Relaxed structures: P-3m1 ZrS2(0001) on P63/mmc MoSe2(0001)

3 cells of ZrS2(0001) on 4 of MoSe2(0001), with [01-10] along [11-20]; the film is strained by +3.9% and +3.9% in the plane and −2.2% along its normal. The learned potential PET-MAD placed the film on the substrate, for up to three pairs of terminations. DFT then relaxed up to 6 Å on each side of the interface, with the rest of the substrate held and the rest of the film rigid, and the same atoms of each slab alone.

The interface (16 Mo, 24 S, 32 Se and 12 Zr atoms), relaxed in r2SCAN+rVV10:
84
Lattice="6.6199 0 0 -3.31 5.733 0 0 0 60.48" pbc="T T F"
Se 1.66 0.955 7.123
Se 4.97 0.955 7.123
Se 0.005 3.822 7.123
Se 3.315 3.822 7.123
Mo 0.003 1.91 8.778
Mo 3.313 1.91 8.778
Mo -1.652 4.777 8.778
Mo 1.658 4.777 8.778
Se 1.657 0.954 10.427
Se 4.967 0.954 10.427
Se 0.002 3.821 10.427
Se 3.312 3.821 10.427
Se 0 1.911 13.711
Se 3.31 1.911 13.711
Se -1.655 4.777 13.711
Se 1.655 4.777 13.711
Mo 1.655 0.956 15.371
Mo 4.965 0.956 15.371
Mo 0 3.822 15.371
Mo 3.31 3.822 15.371
Se 0 1.911 17.03
Se 3.31 1.911 17.03
Se -1.655 4.777 17.03
Se 1.655 4.777 17.03
Se 1.655 0.956 20.274
Se 4.965 0.956 20.274
Se 0 3.822 20.274
Se 3.31 3.822 20.274
Mo 0 1.911 21.934
Mo 3.31 1.911 21.934
Mo -1.655 4.777 21.934
Mo 1.655 4.777 21.934
Se 1.655 0.956 23.593
Se 4.965 0.956 23.593
Se 0 3.822 23.593
Se 3.31 3.822 23.593
Se 0.001 1.919 26.841
Se 3.311 1.925 26.84
Se -1.657 4.79 26.843
Se 1.649 4.787 26.84
Mo 1.658 0.968 28.499
Mo 4.965 0.965 28.497
Mo -0.006 3.829 28.5
Mo 3.306 3.837 28.498
Se 3.316 1.929 30.149
Se 0.002 1.915 30.156
Se -1.658 4.792 30.16
Se 1.644 4.786 30.151
S 2.64 1.268 33.51
S -0.665 3.191 33.501
S 2.655 5.098 33.508
Zr 0.441 1.272 34.878
Zr 3.751 3.187 34.874
Zr 0.437 5.095 34.877
S 4.853 1.276 36.245
S 1.543 3.187 36.246
S -1.766 5.094 36.252
S 2.645 1.276 39.231
S -0.665 3.187 39.231
S 2.645 5.098 39.231
Zr 0.44 1.277 40.609
Zr 3.75 3.188 40.609
Zr 0.44 5.099 40.609
S 4.851 1.278 41.986
S 1.541 3.189 41.986
S -1.769 5.1 41.986
S 2.645 1.276 44.961
S -0.665 3.187 44.961
S 2.645 5.098 44.961
Zr 0.44 1.277 46.339
Zr 3.75 3.188 46.339
Zr 0.44 5.099 46.339
S 4.851 1.278 47.716
S 1.541 3.189 47.716
S -1.769 5.1 47.716
S 2.647 1.278 50.653
S -0.662 3.189 50.653
S 2.647 5.101 50.653
Zr 0.44 1.271 52.025
Zr 3.75 3.182 52.025
Zr 0.44 5.093 52.025
S 4.851 1.277 53.398
S 1.542 3.188 53.398
S -1.769 5.099 53.398

The strained slab of P-3m1 ZrS2(0001) alone (24 S and 12 Zr atoms), relaxed in r2SCAN+rVV10:
36
Lattice="6.6199 0 0 -3.31 5.733 0 0 0 33.6" pbc="T T F"
S 2.643 1.283 6.877
S -0.667 3.194 6.877
S 2.643 5.106 6.877
Zr 0.439 1.282 8.249
Zr 3.749 3.193 8.249
Zr 0.439 5.104 8.249
S 4.852 1.285 9.62
S 1.542 3.196 9.62
S -1.768 5.107 9.62
S 2.644 1.276 12.556
S -0.665 3.187 12.556
S 2.644 5.098 12.556
Zr 0.44 1.278 13.935
Zr 3.75 3.189 13.935
Zr 0.44 5.1 13.935
S 4.85 1.278 15.312
S 1.54 3.189 15.312
S -1.769 5.1 15.312
S 2.644 1.276 18.286
S -0.665 3.187 18.286
S 2.644 5.098 18.286
Zr 0.44 1.278 19.665
Zr 3.75 3.189 19.665
Zr 0.44 5.1 19.665
S 4.85 1.278 21.042
S 1.54 3.189 21.042
S -1.769 5.1 21.042
S 2.647 1.279 23.978
S -0.663 3.19 23.978
S 2.647 5.101 23.978
Zr 0.44 1.271 25.35
Zr 3.75 3.182 25.35
Zr 0.44 5.093 25.35
S 4.851 1.277 26.723
S 1.541 3.188 26.723
S -1.769 5.099 26.723
